Relaxed structures: I41/amd ThCl4(100) on P-62m CaP(10-10)

2 cells of ThCl4(100) on 3 of CaP(10-10), with [001] along [1-210]; the film is strained by +1.9% and +0.6% in the plane and −0.3% along its normal. The learned potential PET-MAD placed the film on the substrate, for up to three pairs of terminations. DFT then relaxed up to 6 Å on each side of the interface, with the rest of the substrate held and the rest of the film rigid, and the same atoms of each slab alone.

The interface (72 Ca, 80 Cl, 72 P and 20 Th atoms), relaxed in r2SCAN+rVV10:
244
Lattice="0 7.626 0 -17.1125 0 0 0 0 61.44" pbc="T T F"
Ca -14.26 5.466 6.807
Ca -8.556 5.466 6.807
Ca -2.852 5.466 6.807
P -16.008 7.566 6.841
P -12.521 7.575 6.84
P -10.304 7.566 6.841
P -6.817 7.575 6.84
P -4.599 7.566 6.841
P -1.113 7.575 6.84
Ca -11.408 2.434 7.082
Ca -5.704 2.434 7.082
Ca 0.001 2.434 7.082
P -15.387 3.79 8.927
P -13.134 3.786 8.924
P -9.682 3.79 8.927
P -7.43 3.786 8.924
P -3.978 3.79 8.927
P -1.726 3.786 8.924
Ca -14.261 1.046 8.974
Ca -8.556 1.046 8.974
Ca -2.852 1.046 8.974
Ca -11.411 6.144 9.043
Ca -5.707 6.144 9.043
Ca -0.003 6.144 9.043
Ca -11.408 2.622 11.037
Ca -5.704 2.622 11.037
Ca 0 2.622 11.037
P -15.965 0 11.187
P -12.556 0 11.187
P -10.261 0 11.187
P -6.852 0 11.187
P -4.557 0 11.187
P -1.147 0 11.187
Ca -14.26 5.176 11.346
Ca -8.556 5.176 11.346
Ca -2.852 5.176 11.346
Ca -14.26 1.363 13.229
Ca -8.556 1.363 13.229
Ca -2.852 1.363 13.229
P -15.965 3.813 13.388
P -12.556 3.813 13.388
P -10.261 3.813 13.388
P -6.852 3.813 13.388
P -4.557 3.813 13.388
P -1.147 3.813 13.388
Ca -11.408 6.451 13.555
Ca -5.704 6.451 13.555
Ca 0 6.451 13.555
P -15.378 0 15.59
P -13.143 0 15.59
P -9.674 0 15.59
P -7.439 0 15.59
P -3.97 0 15.59
P -1.734 0 15.59
Ca -11.408 2.349 15.59
Ca -5.704 2.349 15.59
Ca 0 2.349 15.59
Ca -14.26 4.9 15.59
Ca -8.556 4.9 15.59
Ca -2.852 4.9 15.59
Ca -11.408 6.451 17.624
Ca -5.704 6.451 17.624
Ca 0 6.451 17.624
P -15.965 3.813 17.791
P -12.556 3.813 17.791
P -10.261 3.813 17.791
P -6.852 3.813 17.791
P -4.557 3.813 17.791
P -1.147 3.813 17.791
Ca -14.26 1.363 17.951
Ca -8.556 1.363 17.951
Ca -2.852 1.363 17.951
Ca -14.26 5.176 19.833
Ca -8.556 5.176 19.833
Ca -2.852 5.176 19.833
P -15.965 0 19.993
P -12.556 0 19.993
P -10.261 0 19.993
P -6.852 0 19.993
P -4.557 0 19.993
P -1.147 0 19.993
Ca -11.408 2.638 20.159
Ca -5.704 2.638 20.159
Ca 0 2.638 20.159
Ca -14.26 1.087 22.194
Ca -8.556 1.087 22.194
Ca -2.852 1.087 22.194
P -15.378 3.813 22.194
P -13.143 3.813 22.194
P -9.674 3.813 22.194
P -7.439 3.813 22.194
P -3.97 3.813 22.194
P -1.734 3.813 22.194
Ca -11.408 6.162 22.194
Ca -5.704 6.162 22.194
Ca 0 6.162 22.194
Ca -11.408 2.638 24.229
Ca -5.704 2.638 24.229
Ca 0 2.638 24.229
P -15.965 0 24.395
P -12.556 0 24.395
P -10.261 0 24.395
P -6.852 0 24.395
P -4.557 0 24.395
P -1.147 0 24.395
Ca -14.26 5.176 24.555
Ca -8.556 5.176 24.555
Ca -2.852 5.176 24.555
Ca -14.251 1.371 26.433
Ca -2.862 1.372 26.429
Ca -8.556 1.365 26.457
P -15.961 3.823 26.559
P -12.551 3.823 26.566
P -10.252 3.822 26.579
P -6.861 3.822 26.57
P -4.56 3.823 26.567
P -1.15 3.822 26.568
Ca -17.111 6.446 26.748
Ca -5.717 6.446 26.769
Ca -11.398 6.45 26.776
Ca -17.093 2.336 28.721
Ca -5.719 2.347 28.736
P -15.368 0.008 28.79
P -13.134 0.006 28.825
P -7.428 0.007 28.85
P -1.748 0 28.795
Ca -11.412 2.345 28.751
Ca -14.245 4.901 28.797
Ca -2.87 4.903 28.81
P -3.991 7.625 28.797
P -9.668 0.008 28.871
Ca -8.553 4.903 28.85
Ca -17.109 6.281 30.648
Ca -11.415 6.322 30.797
Ca -2.848 1.662 30.89
P -15.975 3.793 30.898
P -12.55 3.82 30.905
P -6.799 3.794 30.933
P -4.595 3.818 30.922
P -1.075 3.776 30.921
Ca -5.696 6.359 30.875
P -10.336 3.79 30.951
Ca -14.275 1.572 31.056
Ca -8.559 1.637 31.06
Cl -12.104 0.63 32.706
Cl -7.889 7.034 32.676
Cl -16.128 0.037 32.763
Cl -3.839 7.624 32.775
Cl -9.472 1.646 35.127
Cl -6.199 1.621 35.159
Cl -0.977 1.661 35.177
Cl -13.767 6.14 35.22
Cl -10.492 6.118 35.223
Cl -1.874 6.102 35.213
Th -12.104 0.823 35.424
Th -3.582 0.773 35.404
Cl -14.724 1.692 35.415
Th -7.854 6.933 35.405
Th -16.384 6.993 35.414
Cl -5.239 6.077 35.467
Cl -3.586 3.337 36.707
Cl -12.043 3.378 36.713
Cl -16.384 4.425 36.709
Cl -7.911 4.379 36.716
Cl -12.114 0.361 38.031
Cl -3.547 0.354 38.019
Cl -16.452 7.42 38.023
Cl -7.905 7.406 38.014
Cl -14.803 2.366 39.493
Cl -9.442 2.372 39.489
Cl -6.247 2.366 39.493
Cl -0.886 2.372 39.489
Th -12.128 2.929 39.489
Th -3.571 2.929 39.489
Th -16.419 4.837 39.489
Th -7.863 4.837 39.489
Cl -13.75 5.402 39.492
Cl -10.553 5.394 39.487
Cl -5.194 5.402 39.492
Cl -1.996 5.394 39.487
Cl -12.104 0.453 41.07
Cl -3.547 0.453 41.07
Cl -16.455 7.309 41.07
Cl -7.898 7.309 41.07
Cl -12.17 3.496 42.147
Cl -3.614 3.496 42.147
Cl -16.392 4.269 42.151
Cl -7.835 4.269 42.151
Th -12.141 1.024 43.728
Th -3.585 1.024 43.728
Cl -14.831 1.581 43.726
Cl -9.472 1.589 43.732
Cl -6.274 1.581 43.726
Cl -0.916 1.589 43.732
Cl -13.72 6.184 43.728
Cl -10.525 6.179 43.733
Cl -5.164 6.184 43.728
Cl -1.969 6.179 43.733
Th -16.406 6.742 43.729
Th -7.85 6.742 43.729
Cl -12.177 3.496 45.309
Cl -3.62 3.496 45.309
Cl -16.382 4.266 45.309
Cl -7.826 4.266 45.309
Cl -12.114 0.457 46.39
Cl -3.557 0.457 46.39
Cl -16.448 7.309 46.387
Cl -7.892 7.309 46.387
Cl -14.803 2.366 47.972
Cl -9.442 2.372 47.968
Cl -6.247 2.366 47.972
Cl -0.886 2.372 47.968
Th -12.128 2.929 47.968
Th -3.571 2.929 47.968
Th -16.419 4.837 47.968
Th -7.863 4.837 47.968
Cl -13.75 5.402 47.971
Cl -10.553 5.394 47.965
Cl -5.194 5.402 47.971
Cl -1.996 5.394 47.965
Cl -12.138 0.421 49.391
Cl -3.582 0.421 49.391
Cl -16.434 7.342 49.39
Cl -7.877 7.342 49.39
Cl -12.123 3.393 50.71
Cl -3.567 3.393 50.71
Cl -16.41 4.376 50.713
Cl -7.854 4.376 50.713
Th -12.128 0.811 52.077
Th -3.572 0.811 52.077
Cl -14.777 1.643 52.107
Cl -9.479 1.638 52.137
Cl -6.22 1.643 52.107
Cl -0.923 1.638 52.137
Cl -13.756 6.125 52.132
Cl -10.495 6.129 52.127
Cl -5.2 6.125 52.132
Cl -1.939 6.129 52.127
Th -16.403 6.959 52.077
Th -7.847 6.959 52.077
Cl -12.145 1.09 54.617
Cl -3.588 1.09 54.617
Cl -16.414 6.685 54.614
Cl -7.857 6.685 54.614

The strained slab of I41/amd ThCl4(100) alone (80 Cl and 20 Th atoms), relaxed in r2SCAN+rVV10:
100
Lattice="0 7.626 0 -17.1125 0 0 0 0 35.84" pbc="T T F"
Cl -12.141 1.145 7.033
Cl -3.584 1.145 7.033
Cl -16.421 6.635 7.031
Cl -7.864 6.635 7.031
Cl -9.482 1.635 9.536
Cl -0.926 1.635 9.536
Cl -13.761 6.128 9.529
Cl -10.508 6.128 9.543
Cl -5.204 6.128 9.529
Cl -1.952 6.128 9.543
Th -12.134 0.811 9.553
Th -3.577 0.811 9.553
Cl -14.786 1.634 9.551
Cl -6.229 1.634 9.551
Th -16.412 6.951 9.554
Th -7.856 6.951 9.554
Cl -12.133 3.389 10.949
Cl -3.576 3.389 10.949
Cl -16.412 4.374 10.947
Cl -7.856 4.374 10.947
Cl -12.14 0.426 12.246
Cl -3.584 0.426 12.246
Cl -16.428 7.336 12.247
Cl -7.872 7.336 12.247
Cl -14.807 2.363 13.685
Cl -9.446 2.369 13.681
Cl -6.251 2.363 13.685
Cl -0.889 2.369 13.681
Th -12.132 2.926 13.681
Th -3.575 2.926 13.681
Th -16.423 4.834 13.681
Th -7.867 4.834 13.681
Cl -13.754 5.4 13.684
Cl -10.556 5.392 13.679
Cl -5.198 5.4 13.684
Cl -2 5.392 13.679
Cl -12.108 0.451 15.262
Cl -3.551 0.451 15.262
Cl -16.459 7.306 15.261
Cl -7.902 7.306 15.261
Cl -12.174 3.493 16.339
Cl -3.618 3.493 16.339
Cl -16.396 4.267 16.343
Cl -7.839 4.267 16.343
Th -12.145 1.021 17.92
Th -3.589 1.021 17.92
Cl -14.835 1.579 17.918
Cl -9.476 1.587 17.924
Cl -6.278 1.579 17.918
Cl -0.92 1.587 17.924
Cl -13.724 6.182 17.92
Cl -10.529 6.176 17.925
Cl -5.168 6.182 17.92
Cl -1.973 6.176 17.925
Th -16.41 6.739 17.921
Th -7.853 6.739 17.921
Cl -12.18 3.493 19.501
Cl -3.624 3.493 19.501
Cl -16.386 4.264 19.501
Cl -7.83 4.264 19.501
Cl -12.118 0.454 20.582
Cl -3.561 0.454 20.582
Cl -16.452 7.306 20.579
Cl -7.896 7.306 20.579
Cl -14.807 2.363 22.164
Cl -9.446 2.369 22.159
Cl -6.251 2.363 22.164
Cl -0.889 2.369 22.159
Th -12.132 2.926 22.16
Th -3.575 2.926 22.16
Th -16.423 4.834 22.159
Th -7.867 4.834 22.159
Cl -13.754 5.4 22.163
Cl -10.556 5.392 22.157
Cl -5.198 5.4 22.163
Cl -2 5.392 22.157
Cl -12.142 0.419 23.583
Cl -3.585 0.419 23.583
Cl -16.438 7.339 23.582
Cl -7.881 7.339 23.582
Cl -12.127 3.39 24.901
Cl -3.57 3.39 24.901
Cl -16.414 4.374 24.905
Cl -7.858 4.374 24.905
Th -12.132 0.808 26.269
Th -3.576 0.808 26.269
Cl -14.78 1.64 26.298
Cl -9.483 1.635 26.329
Cl -6.224 1.64 26.298
Cl -0.927 1.635 26.329
Cl -13.76 6.123 26.323
Cl -10.499 6.126 26.319
Cl -5.204 6.123 26.323
Cl -1.943 6.126 26.319
Th -16.407 6.956 26.269
Th -7.851 6.956 26.269
Cl -12.149 1.087 28.808
Cl -3.592 1.087 28.808
Cl -16.418 6.682 28.806
Cl -7.861 6.682 28.806
